Relaxed crystal structures

Th(TeO3)2 (P21/c), relaxed in r2SCAN:
{"group": "P2_1/n", "cell": {"a": 7.228, "b": 11.296, "c": 7.54, "beta": 107.84}, "sites": [["Th", "4e", 0.2589, 0.0928, 0.0086], ["Te", "4e", 0.2644, 0.7778, 0.0657], ["Te", "4e", 0.7347, 0.0741, 0.4574], ["O", "4e", 0.0914, 0.9007, 0.0839], ["O", "4e", 0.4328, 0.9022, 1.0478], ["O", "4e", 0.3581, 0.7479, 0.3208], ["O", "4e", 0.4716, 0.0985, 0.3179], ["O", "4e", 0.8239, 0.9808, 0.2928], ["O", "4e", 0.8255, 0.2193, 0.3969]]}

Th(TeO3)2 (P21/c), relaxed in PBE0:
{"group": "P2_1/n", "cell": {"a": 7.219, "b": 11.286, "c": 7.612, "beta": 107.47}, "sites": [["Th", "4e", 0.2586, 0.0926, 0.0069], ["Te", "4e", 0.2665, 0.7792, 0.0743], ["Te", "4e", 0.7292, 0.0762, 0.4491], ["O", "4e", 0.0911, 0.9009, 0.0857], ["O", "4e", 0.4333, 0.9025, 0.0516], ["O", "4e", 0.3578, 0.7502, 0.3253], ["O", "4e", 0.4687, 0.1008, 0.3118], ["O", "4e", 0.8197, 0.9844, 0.2872], ["O", "4e", 0.8219, 0.2212, 0.3941]]}

Th(SO4)(TeO3) (P21/c), relaxed in r2SCAN:
{"group": "P2_1/n", "cell": {"a": 7.135, "b": 10.711, "c": 7.887, "beta": 105.44}, "sites": [["Th", "4e", 0.2599, 0.0902, 0.0283], ["Te", "4e", 0.2657, 0.7669, 0.0568], ["S", "4e", 0.7262, 0.0822, 0.3857], ["O", "4e", 0.088, 0.895, 0.0819], ["O", "4e", 0.447, 0.8995, 0.0717], ["O", "4e", 0.3521, 0.7193, 0.2892], ["O", "4e", 0.5261, 0.1276, 0.2923], ["O", "4e", 0.8089, 0.0135, 0.2581], ["O", "4e", 0.8439, 0.1993, 0.4361], ["O", "4e", 0.7266, 0.0064, 0.5363]]}

Th(SeO3)(SeO4) (P21/c), no spin, relaxed in r2SCAN:
{"group": "P2_1/c", "cell": {"a": 6.882, "b": 9.799, "c": 9.513, "beta": 107.03}, "sites": [["Th", "4e", 0.1448, 0.1929, 0.0439], ["Se", "4e", 0.8943, 0.0401, 0.2797], ["Se", "4e", 0.4316, 0.8647, 0.1682], ["O", "4e", 0.9483, 1.0047, 0.1161], ["O", "4e", 0.0899, 0.1557, 0.3349], ["O", "4e", -0.023, 0.8957, 0.3746], ["O", "4e", 0.3767, 0.0245, 0.1886], ["O", "4e", 0.2305, 0.7772, 0.0801], ["O", "4e", 0.6047, 0.8573, 0.0812], ["O", "4e", 0.5373, 0.8024, 0.3331]]}

Th(SO4)(TeO3) (P21/c), relaxed in r2SCAN:
{"group": "P2_1/c", "cell": {"a": 6.728, "b": 10.296, "c": 8.817, "beta": 106.95}, "sites": [["Th", "4e", 0.1478, 0.1695, 0.0538], ["Te", "4e", 0.8825, 0.0558, 0.3221], ["S", "4e", 0.4301, 0.8651, 0.1632], ["O", "4e", 0.9401, 0.9993, 0.1269], ["O", "4e", 0.0952, 0.1806, 0.324], ["O", "4e", 0.0057, 0.897, 0.423], ["O", "4e", 0.3819, 0.9979, 0.204], ["O", "4e", 0.2359, 0.7948, 0.085], ["O", "4e", 0.5631, 0.8689, 0.0575], ["O", "4e", 0.5443, 0.7968, 0.3106]]}

Th(SO4)(TeO3) (P21/c), relaxed in r2SCAN:
{"group": "P2_1/c", "cell": {"a": 7.058, "b": 9.67, "c": 8.833, "beta": 103.86}, "sites": [["Th", "4e", 0.2928, 0.0345, 0.1273], ["Te", "4e", 0.1537, 0.0936, 0.7189], ["S", "4e", 0.6124, 0.3151, 0.0177], ["O", "4e", 0.0357, 0.0611, 0.8854], ["O", "4e", 0.3911, 0.0532, 0.8652], ["O", "4e", 0.1527, 0.285, 0.7288], ["O", "4e", 0.4465, 0.2671, 0.0798], ["O", "4e", 0.7304, 0.1989, 0.9839], ["O", "4e", 0.7431, 0.4006, 0.1402], ["O", "4e", 0.5447, 0.3992, 0.8767]]}

Th(CO3)(TeO3) (P21/c), relaxed in r2SCAN:
{"group": "P2_1/n", "cell": {"a": 7.067, "b": 8.852, "c": 9.074, "beta": 99.92}, "sites": [["Th", "4e", 0.2574, 0.1053, 0.0122], ["Te", "4e", 0.2552, 0.714, 0.0948], ["C", "4e", 0.6551, 0.071, 0.3058], ["O", "4e", 0.0823, 0.8801, 0.0876], ["O", "4e", 0.4239, 0.8554, 0.0226], ["O", "4e", 0.3703, 0.7216, 0.2939], ["O", "4e", 0.4722, 0.0909, 0.2611], ["O", "4e", 0.7499, -0.0215, 0.2402], ["O", "4e", 0.7383, 0.1458, 0.4198]]}
